Relaxed surfaces of CaThY6C10 (Pm)

Miller indices refer to the conventional cell with roughly a = 13.8 Å, b = 3.6 Å, c = 13.2 Å, beta = 119.9°. A slab's termination, or an adsorbate's site, needn't be the most stable one. Unless it was free, the lattice is the bulk crystal's, which may come from another functional.

A (001) slab (20 C, 2 Ca, 2 Th and 12 Y atoms), relaxed in RPBE with the first 13 atoms held:
36
Lattice="3.7203 0 0 0 14.0128 0 0 0 26.1473" pbc="T T F"
C 1.86 12.695 10.752
Th 1.86 2.997 11.47
C 1.86 11.636 11.586
Y 1.86 9.066 11.863
Y 0 13.881 11.984
C 1.86 6.705 12.416
C 1.86 5.375 12.597
C 1.86 1.274 13.428
C 1.86 0.006 13.868
Y 0 6.784 14.237
Y 1.86 11.66 14.387
C 1.86 9.131 14.665
Y 1.86 3.773 14.899
C 1.86 10.688 7.9
C 1.86 11.966 7.96
Ca 0 3.634 8.365
Y 1.86 8.33 8.628
C 1.86 5.9 8.943
Th 1.86 0.354 8.955
C 1.86 4.752 9.599
Y 0 11.147 9.667
C 0 8.749 10.149
C 0 1.646 10.16
Y 0 6.282 10.754
C 1.86 8.018 15.409
Y 0 0.405 15.481
C 0 5.051 16.054
C 0 11.98 16.111
C 1.86 1.981 16.647
Y 0 9.557 16.552
Y 1.86 6.379 17.115
C 1.86 0.819 17.262
Y 1.86 12.354 17.624
Ca 0 3.194 17.804
C 1.86 8.667 18.236
C 1.86 9.946 18.305

A (001) slab with N added as an adsorbate (40 C, 4 Ca, 1 N, 4 Th and 24 Y atoms), relaxed in RPBE with the first 48 atoms held:
73
Lattice="7.4406 0 0 0 14.0128 0 0 0 26.1473" pbc="T T F"
C 1.86 9.946 6.593
C 5.58 9.946 6.593
C 1.86 8.667 6.661
C 5.58 8.667 6.661
Ca 0 3.194 7.093
Ca 3.72 3.194 7.093
Y 1.86 12.354 7.273
Y 5.58 12.354 7.273
C 1.86 0.819 7.635
C 5.58 0.819 7.635
Y 1.86 6.379 7.782
Y 5.58 6.379 7.782
C 1.86 1.981 8.251
C 5.58 1.981 8.251
Y 0 9.557 8.345
Y 3.72 9.557 8.345
C 0 5.051 8.843
C 3.72 5.051 8.843
C 0 11.98 8.786
C 3.72 11.98 8.786
Y 0 0.405 9.416
Y 3.72 0.405 9.416
C 1.86 8.018 9.488
C 5.58 8.018 9.488
Y 1.86 3.773 9.999
Y 5.58 3.773 9.999
C 1.86 9.131 10.232
C 5.58 9.131 10.232
Y 1.86 11.66 10.51
Y 5.58 11.66 10.51
Y 0 6.784 10.661
Y 3.72 6.784 10.661
C 1.86 0.006 11.029
C 5.58 0.006 11.029
C 1.86 1.274 11.47
C 5.58 1.274 11.47
C 1.86 5.375 12.301
C 5.58 5.375 12.301
C 1.86 6.705 12.481
C 5.58 6.705 12.481
Y 0 13.881 12.914
Y 3.72 13.881 12.914
Y 1.86 9.066 13.035
Y 5.58 9.066 13.035
C 1.86 11.636 13.312
C 5.58 11.636 13.312
Th 1.86 2.997 13.427
Th 5.58 2.997 13.427
Y 0 6.32 14.147
C 1.851 12.701 14.138
C 5.59 12.701 14.138
Y 3.72 6.292 14.159
C 3.72 1.746 14.433
C 0 1.769 14.705
C 0 8.753 14.757
C 3.72 8.754 14.769
Y 0 11.146 15.247
C 1.895 4.753 15.323
C 5.546 4.754 15.323
Y 3.72 11.15 15.256
C 1.853 5.893 15.981
C 5.587 5.893 15.982
Th 1.963 0.391 16.089
Th 5.478 0.391 16.088
Y 1.86 8.329 16.279
Y 5.58 8.329 16.279
Ca 3.721 3.446 16.498
Ca 0 3.689 16.462
C 1.86 10.664 17.019
C 5.581 10.665 17.019
C 1.848 11.939 16.974
C 5.593 11.94 16.974
N 3.721 1.226 17.182

A (001) slab with N added as an adsorbate (40 C, 4 Ca, 1 N, 4 Th and 24 Y atoms), relaxed in RPBE with the first 48 atoms held:
73
Lattice="7.4406 0 0 0 14.0128 0 0 0 26.1473" pbc="T T F"
C 1.86 9.946 6.593
C 5.58 9.946 6.593
C 1.86 8.667 6.661
C 5.58 8.667 6.661
Ca 0 3.194 7.093
Ca 3.72 3.194 7.093
Y 1.86 12.354 7.273
Y 5.58 12.354 7.273
C 1.86 0.819 7.635
C 5.58 0.819 7.635
Y 1.86 6.379 7.782
Y 5.58 6.379 7.782
C 1.86 1.981 8.251
C 5.58 1.981 8.251
Y 0 9.557 8.345
Y 3.72 9.557 8.345
C 0 5.051 8.843
C 3.72 5.051 8.843
C 0 11.98 8.786
C 3.72 11.98 8.786
Y 0 0.405 9.416
Y 3.72 0.405 9.416
C 1.86 8.018 9.488
C 5.58 8.018 9.488
Y 1.86 3.773 9.999
Y 5.58 3.773 9.999
C 1.86 9.131 10.232
C 5.58 9.131 10.232
Y 1.86 11.66 10.51
Y 5.58 11.66 10.51
Y 0 6.784 10.661
Y 3.72 6.784 10.661
C 1.86 0.006 11.029
C 5.58 0.006 11.029
C 1.86 1.274 11.47
C 5.58 1.274 11.47
C 1.86 5.375 12.301
C 5.58 5.375 12.301
C 1.86 6.705 12.481
C 5.58 6.705 12.481
Y 0 13.881 12.914
Y 3.72 13.881 12.914
Y 1.86 9.066 13.035
Y 5.58 9.066 13.035
C 1.86 11.636 13.312
C 5.58 11.636 13.312
Th 1.86 2.997 13.427
Th 5.58 2.997 13.427
Y 3.723 6.303 14.144
Y 7.438 6.303 14.144
C 1.86 12.688 14.12
C 5.58 12.71 14.152
C 3.79 1.663 14.661
C 7.371 1.663 14.661
C 3.722 8.762 14.76
C 7.439 8.762 14.76
C 1.86 4.811 15.215
Y 3.737 11.162 15.254
Y 7.423 11.162 15.254
C 5.58 4.733 15.408
Th 5.58 0.336 15.887
C 1.86 5.929 15.913
C 5.58 5.882 16.027
Th 1.86 0.503 16.122
Y 1.86 8.346 16.272
Y 5.58 8.352 16.278
Ca 0.179 3.604 16.613
Ca 3.541 3.604 16.613
C 1.86 10.697 17.011
C 5.58 10.695 17.024
C 1.86 11.973 16.996
C 5.58 11.975 16.973
N 1.86 2.278 17.332
